Relaxed surfaces of Ba2MoO5 (I4cm)

Miller indices refer to the conventional cell with roughly a = 8.5 Å, c = 8.1 Å. A slab's termination, or an adsorbate's site, needn't be the most stable one. Unless it was free, the lattice is the bulk crystal's, which may come from another functional.

A (101) slab (8 Ba, 4 Mo and 20 O atoms), relaxed in r2SCAN with the first 13 atoms held:
32
Lattice="7.1983 0 0 -2.1913 6.8567 0 0 0 27.2907" pbc="T T F"
O 1.47 1.239 11.971
Ba -0.356 3.169 12.179
O 4.092 5.212 12.182
Mo -1.757 6.539 12.284
Ba 1.88 6.792 12.489
O 6.466 0.726 13.352
O -0.77 5.819 13.59
O 1.47 4.374 13.7
O -0.733 3.479 14.871
Ba 4.072 4.631 15.079
O 1.288 6.629 15.082
Mo 0.435 4.939 15.184
Ba 1.301 1.398 15.389
O 6.22 0.646 7.941
O 3.729 2.345 8.724
Mo 5.251 1.365 9.234
Ba 1.647 0.973 9.286
Ba 4.097 4.849 9.541
O 6.011 3 9.676
O 4.062 0.001 9.77
O 6.315 0.704 10.689
O -0.974 5.764 10.752
O -0.887 5.731 16.323
O 3.432 2.507 16.546
O 1.424 4.239 16.463
O 3.689 4.864 17.701
O 1.237 2.068 17.934
Ba 1.793 6.777 17.855
Mo 2.659 3.294 18.143
Ba -0.937 3.743 18.222
O 1.461 4.448 19.039
O 3.824 2.478 19.224

A (110) slab (8 Ba, 4 Mo and 20 O atoms), relaxed in r2SCAN with the first 10 atoms held:
32
Lattice="7.1983 0 0 -2.8158 6.6247 0 0 0 27.8071" pbc="T T F"
O 0.096 2.738 12.113
O 4.673 4.472 12.113
O 2.299 1.28 12.332
O 2.47 5.929 12.332
Ba 1.923 3.487 13.904
Ba -2.55 6.446 13.904
O 2.299 1.28 15.475
O 2.47 5.929 15.475
O 0.096 2.738 15.694
O 4.673 4.472 15.694
Ba -0.075 0.327 8.271
O -0.012 2.463 9.535
O 4.596 4.783 9.494
O 2.227 0.979 9.589
O 2.365 6.166 9.701
Ba -0.218 4.928 10.568
O 2.36 3.526 10.816
Mo 1.149 1.699 10.93
Mo 3.345 5.034 10.902
O 0.125 0.238 11.083
Ba 4.764 1.719 11.17
Ba 4.725 1.745 16.637
O 2.361 3.52 16.724
Mo 1.133 1.736 16.905
Mo 3.305 5.034 16.877
O 0.131 0.238 16.991
Ba -0.386 5.039 17.239
O 2.558 1.276 18.106
O 2.221 5.744 18.218
O 0.413 2.788 18.314
O 4.462 4.265 18.272
Ba 2.521 3.371 19.536

A (112) slab (16 Ba, 8 Mo and 40 O atoms), relaxed in r2SCAN with the first 24 atoms held:
64
Lattice="7.1983 0 0 0 12.0071 0 0 0 28.6956" pbc="T T F"
Mo 5.442 0 12.634
Mo 5.442 6.004 12.634
Ba 1.88 0.321 12.692
Ba 1.88 5.683 12.692
O 4.274 1.43 13.066
O 4.274 4.574 13.066
O 4.092 7.215 13.186
O 4.092 10.796 13.186
O 6.429 0 14.127
O 6.429 6.004 14.127
Ba 6.843 9.005 14.171
Ba 6.308 3.002 14.525
O 1.47 7.215 14.921
O 1.47 10.796 14.921
O 1.288 1.43 15.041
O 1.288 4.574 15.041
Mo 0.435 0 15.947
Mo 0.435 6.004 15.947
Ba 4.072 6.324 16.004
Ba 4.072 11.686 16.004
O 6.466 7.434 16.378
O 6.466 10.577 16.378
O 6.283 1.211 16.499
O 6.283 4.792 16.499
Ba 3.07 3.002 7.333
O 1.925 0.87 8.26
O 1.925 5.134 8.26
O 4.234 7.338 8.505
O 4.234 10.672 8.505
O 4.475 1.423 8.613
O 4.475 4.58 8.613
Mo 3.294 6.019 9.189
Mo 3.294 11.992 9.189
Ba 6.804 6.171 9.374
Ba 6.804 11.84 9.374
O 1.994 6.95 10.167
O 1.994 11.06 10.167
O 4.086 0.31 10.833
O 4.086 5.694 10.833
Ba 4.836 3.002 10.913
Ba 3.997 9.005 11.113
O 6.62 1.199 11.644
O 6.62 4.804 11.644
O 6.156 7.398 11.598
O 6.156 10.612 11.598
O 1.425 6.033 17.418
O 1.425 11.977 17.418
Ba 1.392 9.005 17.579
Ba 1.984 3.002 17.681
O 3.723 1.119 18.276
O 3.723 4.885 18.276
O 3.516 7.481 18.337
O 3.516 10.53 18.337
Ba 6.262 0.177 19.138
Ba 6.262 5.827 19.138
Mo 2.672 6.014 19.357
Mo 2.672 11.996 19.357
O 1.408 1.296 19.642
O 1.408 4.707 19.642
O 1.331 7.358 19.731
O 1.331 10.653 19.731
Ba 3.253 9.005 20.54
O 3.767 6.249 20.741
O 3.767 11.761 20.741

A (111) slab (20 Ba, 10 Mo and 50 O atoms), relaxed in r2SCAN with the first 30 atoms held:
80
Lattice="11.6266 0 0 5.4266 10.2825 0 0 0 27.7736" pbc="T T F"
O 2.257 3.03 12.406
O 12.26 5.723 12.406
O 3.733 0.837 12.58
Ba 7.583 8.077 12.594
O 11.009 8.053 12.58
O 0.953 0.575 12.689
O 6.819 5.526 12.693
O 9.48 5.716 12.689
O 4.97 8.593 12.693
Ba 4.869 3.311 12.849
Ba 13.727 7.903 12.849
O 9.919 0.64 12.868
O 8.296 3.332 12.868
Ba 11.014 3.136 13.105
Mo 7.989 4.817 14.005
Mo 16.515 9.958 14.005
O 8.07 6.536 14.8
O 6.447 9.228 14.8
Ba 7.969 1.3 14.988
O 11.396 1.275 14.975
O 9.547 4.342 14.975
O 5.357 1.815 15.088
O 6.766 4.08 15.084
O 12.632 9.031 15.088
O 15.293 9.221 15.084
Ba 2.487 1.125 15.244
Ba 10.683 6.816 15.244
O 4.106 4.145 15.262
O 14.109 6.837 15.262
Ba 5.201 6.641 15.5
Ba 4.396 5.901 7.899
O 3.527 3.517 8.037
O 12.363 8.927 8.07
O 6.355 3.944 8.201
Ba 2.438 1.228 8.263
Ba 10.949 6.545 8.308
O 13.583 6.456 8.25
O 4.993 1.317 8.367
O 15.377 8.365 8.694
Mo 5.115 2.995 9.104
Mo 13.588 8.211 9.109
O 4.62 4.621 10.135
O 12.471 1.978 10.262
O 3.508 2.108 10.308
Ba 13.499 4.45 10.281
O 10.697 5.031 10.288
O 12.491 7.213 10.329
O 9.768 7.465 10.328
O 6.163 2.432 10.548
O 13.73 9.399 10.507
O 7.716 10.006 10.465
Ba 7.875 4.386 10.586
Ba 10.778 10.072 10.623
Ba 16.303 10.171 10.571
Mo 2.266 1.328 11.571
Mo 10.76 6.472 11.639
Mo 13.765 8.273 16.411
Mo 5.235 3.175 16.458
O 6.812 2.392 17.189
O 13.864 10.084 17.168
O 5.66 4.793 17.311
O 15.372 7.897 17.327
Ba 8.462 4.563 17.438
O 11.352 5.236 17.355
Ba 10.889 0.047 17.5
O 3.929 2.493 17.486
O 9.437 7.004 17.506
O 12.472 7.653 17.459
O 1.299 2.029 17.607
Ba 13.883 4.826 17.666
O 8.863 10.21 17.955
Ba 11.499 10.223 18.206
Mo 2.358 1.141 18.77
Mo 11.017 6.329 18.857
Ba 8.278 7.975 19.372
O 6.622 10.233 19.44
O 10.763 8.056 19.536
O 12.547 5.871 19.617
O 9.697 5.472 19.69
O 3.03 2.044 20.067
